Relaxed structures: amorphous In41Sn36Al23 oxide

A learned potential made each cell by melting and quenching, and DFT then relaxed it at 0 K.

A cell of the glass, with its volume free (Al9In15O62Sn13), relaxed in r2SCAN+rVV10:
99
Lattice="10.6726 0 0 0 10.6726 0 0 0 10.6726" pbc="T T T"
O 3.851 1.227 0.103
O 2.143 3.767 0.163
O 7.054 8.229 0.433
Sn 10.53 6.15 0.661
Al 2.988 5.182 0.817
O 6.746 0.947 0.974
O 6.221 3.755 0.977
O 4.778 9.635 0.971
In 0.735 2.604 1.175
O 1.769 6.413 1.287
O 8.421 2.755 1.56
Sn 8.671 0.662 1.666
O 4.353 6.85 1.719
O 10.547 4.425 1.806
O 1.842 9.737 1.753
Sn 3.541 0.267 1.955
Sn 7.995 8.027 2.139
O 3.748 4.329 2.232
Al 6.576 2.375 2.262
In 5.619 5.249 2.347
O 9.656 6.921 2.332
O 10.465 1.18 2.374
O 9.231 9.558 2.365
O 2.273 1.742 2.637
In 2.633 7.807 2.605
O 4.932 1.63 2.879
O 7.286 6.291 2.971
In 9.123 3.937 3.268
O 7.549 1.131 3.393
O 4.056 9.656 3.497
In 0.485 10.199 3.517
O 6.942 3.656 3.595
O 6.74 8.701 3.563
Sn 3.39 2.999 3.676
O 0.854 8.129 3.772
Al 10.233 7.037 3.999
In 6.051 10.575 4.184
O 9.995 5.377 4.526
O 3.248 7.224 4.548
O 5.254 5.476 4.557
O 2.444 4.503 4.68
O 9.946 2.833 4.833
Sn 6.685 7.053 4.809
O 8.862 7.614 5.142
O 1.962 10.152 5.137
O 4.719 3.038 5.191
Al 6.305 3.968 5.241
Al 3.614 5.699 5.311
O 10.076 10.612 5.303
Sn 3.552 8.986 5.414
In 8.654 1.538 5.733
O 2.009 2.008 5.743
O 4.716 0.007 5.935
O 7.335 5.423 5.909
O 7.473 10.443 5.936
In 0.874 3.827 5.956
O 5.521 8.17 5.979
O 6.978 2.733 6.428
Sn 9.293 5.776 6.421
O 0.694 6.152 6.497
Sn 0.96 0.393 6.639
In 3.912 1.819 6.678
In 9.089 9.172 6.695
O 3.953 5.643 6.993
O 2.913 8.436 7.224
O 9.782 4.147 7.401
In 6.084 9.689 7.37
O 10.04 1.299 7.582
O 0.278 9.367 7.643
O 9.164 7.155 7.828
O 2.671 0.507 7.992
O 1.609 3.462 8.013
In 1.089 7.417 8.09
Al 6.568 2.56 8.168
O 4.588 3.081 8.272
O 5.852 0.907 8.411
Sn 5.025 5.209 8.526
O 7.791 9.247 8.45
Al 3.042 9.524 8.572
Al 0.248 4.238 8.776
O 6.762 4.254 8.811
O 6.148 6.893 9.004
O 4.738 9.355 9.073
Al 9.725 1.55 9.327
O 7.949 2.135 9.26
In 2.682 2.335 9.412
O 0.58 5.817 9.452
Sn 8.093 7.514 9.487
O 2.011 8.688 9.699
O 10.031 3.27 9.987
O 0.916 1.208 10.112
O 3.948 5.758 10.088
Sn 5.529 0.246 10.268
O 9.328 0.206 10.482
Sn 7.944 3.791 10.475
O 9.901 7.989 10.511
O 8.555 5.718 10.605
In 4.941 7.727 10.602
In 0.478 9.766 10.634

A cell of the glass, with its volume free (Al8In16O64Sn14), relaxed in r2SCAN+rVV10:
102
Lattice="10.8523 0 0 0 10.8523 0 0 0 10.8523" pbc="T T T"
O 6.531 2.136 0.021
O 2.333 1.686 0.197
Sn 1.028 0.148 0.329
O 0.299 6.9 0.369
O 4.068 10.322 0.416
In 4.48 1.715 0.469
O 5.152 6.767 0.457
In 7.067 3.927 0.759
O 0.635 3.881 0.909
Sn 6.77 7.815 0.873
O 10.19 1.161 1.017
O 3.418 3.872 1.318
Al 8.776 10.608 1.291
O 10.029 9.307 1.412
In 9.94 5.306 1.518
Al 3.466 9.489 1.812
O 8.2 6.713 1.947
O 7.208 9.519 1.892
In 4.185 5.847 2.014
O 2.961 7.805 2.039
O 1.93 10.396 2.103
O 8.514 3.794 2.317
O 5.885 4.56 2.337
In 0.877 7.981 2.302
O 5.249 1.401 2.378
O 8.004 0.848 2.497
In 1.853 3.608 2.738
Al 6.336 0.031 2.795
O 5.838 7.371 2.88
O 4.647 9.84 3.044
O 10.813 6.301 3.141
Sn 9.292 2.197 3.292
O 10.815 3.51 3.633
O 2.98 5.197 3.57
O 2.433 1.908 3.74
Sn 7.69 7.452 3.739
O 10.384 0.641 3.85
Sn 1.406 0.197 3.983
Sn 6.626 4.294 4.127
O 0.94 9.052 4.139
In 4.412 1.395 4.318
In 4.634 8.284 4.382
O 8.857 8.944 4.372
O 6.233 0.258 4.596
O 8.072 5.746 4.733
O 7.903 2.888 4.76
O 4.95 3.301 4.98
In 10.639 5.13 4.961
O 5.51 5.773 5.028
Al 10.418 8.618 5.074
O 3.038 10.665 5.181
O 6.547 8.327 5.375
Sn 3.671 5.022 5.466
O 3.266 7.188 5.466
O 10.488 7.005 5.795
In 7.631 10.222 5.775
O 1.762 4.566 5.873
O 8.984 0.958 6.225
O 10.137 3.664 6.415
In 6.695 6.521 6.612
O 0.923 0.849 6.738
O 10.402 9.351 6.665
Al 2.624 0.333 6.825
Sn 8.353 2.866 6.784
O 3.238 1.968 7.007
In 1.164 2.982 7.043
O 6.552 2.117 7.444
O 4.278 4.658 7.426
O 7.629 4.714 7.385
In 3.137 7.855 7.384
Sn 10.329 7.519 7.722
Sn 10.05 0.15 7.793
O 5.125 7.225 7.777
O 3.344 9.917 7.771
O 8.117 7.443 7.922
O 7.865 10.206 7.899
Sn 4.768 2.766 7.953
O 1.37 7.472 8.332
O 9.003 2.033 8.627
O 10.199 5.796 8.65
O 0.998 3.382 9.045
O 5.042 0.765 9.125
Sn 8.328 5.618 9.118
O 9.909 8.977 9.114
Al 8 8.952 9.209
In 7.189 0.993 9.283
O 0.292 0.678 9.379
In 4.668 5.964 9.399
Sn 4.521 9.695 9.455
O 3.486 8.011 9.617
O 4.178 3.352 9.755
O 6.568 5.153 9.898
O 6.284 8.845 9.871
Al 1.844 7.383 10.098
O 2.674 5.755 10.193
In 10.255 2.641 10.251
O 8.279 10.456 10.435
Sn 2.285 3.802 10.49
O 8.429 7.589 10.466
O 8.979 4.349 10.625
O 1.222 9.051 10.707
Al 10.176 8.354 10.78

A cell of the glass, with its volume free (Al9In15O62Sn13), relaxed in r2SCAN+rVV10:
99
Lattice="10.6909 0 0 0 10.6909 0 0 0 10.6909" pbc="T T T"
O 4.812 9.273 0.324
O 6.818 0.363 0.412
O 0.833 0.994 0.439
O 2.472 7.71 0.405
O 9.61 3.528 0.573
O 7.555 8.466 0.921
O 9.438 10.643 1.022
In 4.815 0.652 1.078
Al 5.673 3.582 1.217
O 1.708 4.905 1.207
O 4.966 6.815 1.245
O 3.124 2.196 1.384
In 8.637 6.754 1.352
Al 7.836 10.084 1.438
O 10.603 7.653 1.458
Sn 3.757 8.435 1.871
Al 8.7 3.818 2.023
O 7.028 4.521 2.035
Sn 10.59 1.044 2.278
O 5.811 2.11 2.286
O 4.462 4.492 2.302
O 8.696 2.186 2.656
Sn 2.72 3.58 2.704
O 3.978 10.278 2.657
O 9.537 5.222 2.803
In 0.841 6.201 2.751
O 0.742 2.724 3.015
Sn 5.748 5.932 2.998
O 1.487 10.63 3.008
O 2.376 7.604 3.126
O 7.164 10.407 3.06
O 7.518 6.945 3.195
Al 7.154 1.508 3.259
O 5.025 7.901 3.568
O 9.745 10.671 3.854
O 1.934 4.86 4.08
In 0.586 9.169 4.178
O 3.429 2.52 4.334
O 10.493 7.307 4.326
Sn 3.112 0.377 4.38
Sn 8.843 6.232 4.626
In 6.382 9.12 4.677
O 4.807 5.509 4.777
In 3.391 7.194 4.901
O 7.517 1.838 4.989
In 0.818 3.138 5.045
O 5.033 0.053 5.08
O 7.534 4.844 5.232
O 2.397 9.222 5.311
Sn 9.147 0.645 5.595
O 1.646 1.098 5.636
O 10.214 4.958 5.733
O 7.714 7.629 5.743
In 3.773 3.688 6.116
O 10.297 9.776 6.322
O 7.627 10.237 6.309
O 10.033 2.254 6.411
In 6.185 6.146 6.397
O 4.872 7.829 6.395
In 6.121 1.185 6.472
O 2.396 6.542 6.664
In 8.573 3.809 6.794
O 1.727 3.729 6.9
O 4.265 1.956 7.213
In 1.512 10.231 7.16
Sn 0.687 5.678 7.313
O 4.875 4.831 7.386
In 8.83 8.805 7.463
O 3.556 9.951 7.717
O 7.119 2.643 7.774
O 9.78 6.883 7.751
O 7.571 5.322 7.927
Sn 3.491 7.95 7.872
Al 0.755 2.629 8.06
Al 4.27 0.656 8.418
O 10.289 4.059 8.353
O 1.63 8.415 8.449
O 5.989 0.307 8.477
O 0.939 0.939 8.578
O 7.466 7.996 8.771
O 9.124 1.034 9.007
In 6.042 4.32 9.014
Al 8.409 6.436 9.01
O 4.596 6.989 9.212
O 1.469 5.905 9.316
Sn 7.315 1.416 9.492
O 10.13 9.236 9.492
O 1.63 3.158 9.617
Al 10.332 0.243 9.997
O 3.679 1.011 9.983
O 9.761 6.222 10.228
Sn 0.643 7.795 10.177
Sn 0.293 4.498 10.335
O 7.193 6.086 10.401
Sn 6.102 7.845 10.353
O 6.754 3.009 10.512
O 4.6 4.196 10.49
Al 2.266 1.83 10.577
In 3.37 5.799 10.672

A cell of the glass, with its volume free (Al9In15O62Sn13), relaxed in r2SCAN+rVV10:
99
Lattice="10.7496 0 0 0 10.7496 0 0 0 10.7496" pbc="T T T"
O 5.863 2.898 0.1
O 1.56 4.962 0.126
In 8.798 7.251 0.124
In 9.269 1.403 0.33
In 5.684 6.796 0.315
O 3.68 10.202 0.362
O 4.286 4.968 0.832
O 1.341 8.216 0.764
O 0.514 0.328 1.069
Sn 2.625 1.015 1.132
O 10.13 6.042 1.137
O 9.567 3.208 1.283
O 7.332 6.133 1.382
In 6.02 0.032 1.539
O 9.566 8.687 1.554
O 5.831 8.616 1.799
Sn 5.193 3.515 1.894
In 3.227 8.612 1.886
O 8.003 0.832 1.989
O 1.84 2.642 1.978
O 4.509 1.64 2.086
In 2.302 4.771 2.15
Sn 0.232 7.427 2.374
O 2.082 6.73 2.741
O 2.696 10.548 2.761
O 6.82 3.818 2.923
In 9.92 10.246 2.96
Sn 7.941 5.594 3.157
In 8.314 2.374 3.439
Al 0.87 2.458 3.428
O 3.987 4.282 3.395
O 10.19 1.467 3.637
O 9.691 6.528 3.643
O 0.749 4.209 3.665
O 0.69 8.906 3.657
O 5.707 10.606 3.695
O 4.016 8.122 3.776
Sn 5.955 8.622 3.829
In 3.837 0.805 4.185
O 8.722 4.245 4.427
O 7.094 6.969 4.367
O 8.407 9.671 4.376
O 1.989 1.924 4.7
In 2.262 8.184 4.955
Al 4.107 4.05 5.114
Sn 10.402 5.203 5.061
O 4.759 2.389 5.303
O 7.596 1.786 5.414
O 1.122 6.455 5.635
O 3.457 10.12 5.787
O 6.2 8.66 5.86
Al 1.606 2.88 6.114
O 2.656 4.286 6.064
Al 7.754 7.526 6.057
Sn 8.38 10.694 6.051
O 5.349 4.747 6.187
O 9.293 6.502 6.308
O 0.031 3.651 6.361
O 3.497 6.993 6.416
Sn 6.314 2.931 6.504
O 0.911 9.027 6.485
Al 2.249 5.799 6.937
O 9.877 0.79 6.967
Sn 5.041 9.824 7.021
O 8.642 8.842 7.094
O 7.003 6.584 7.342
O 6.784 0.075 7.417
O 7.845 3.93 7.36
Sn 10.529 7.668 7.393
In 1.949 10.52 7.437
O 2.012 1.941 7.487
Sn 5.024 6.406 7.58
In 9.47 2.646 7.743
O 0.977 6.196 8.145
O 5.492 2.519 8.28
O 4.928 8.323 8.407
O 3.88 10.62 8.421
Al 7.579 5.301 8.454
O 3.399 5.424 8.483
O 2.071 8.763 9.095
In 7.659 9.653 9.052
Al 1.562 2.05 9.166
O 1.067 0.384 9.26
O 5.941 5.388 9.254
O 8.197 2.108 9.38
O 0.097 3.011 9.359
O 10.18 8.036 9.359
O 8.945 5.379 9.541
Al 6.487 1.826 9.6
In 4.327 3.865 9.63
Al 3.748 9.215 9.594
In 2.043 6.752 9.903
O 7.13 7.9 9.951
O 9.274 10.36 10.081
O 6.367 0.176 10.227
O 2.907 2.324 10.239
Sn 0.38 9.59 10.346
Sn 10.349 4.449 10.704
O 3.854 7.656 10.719
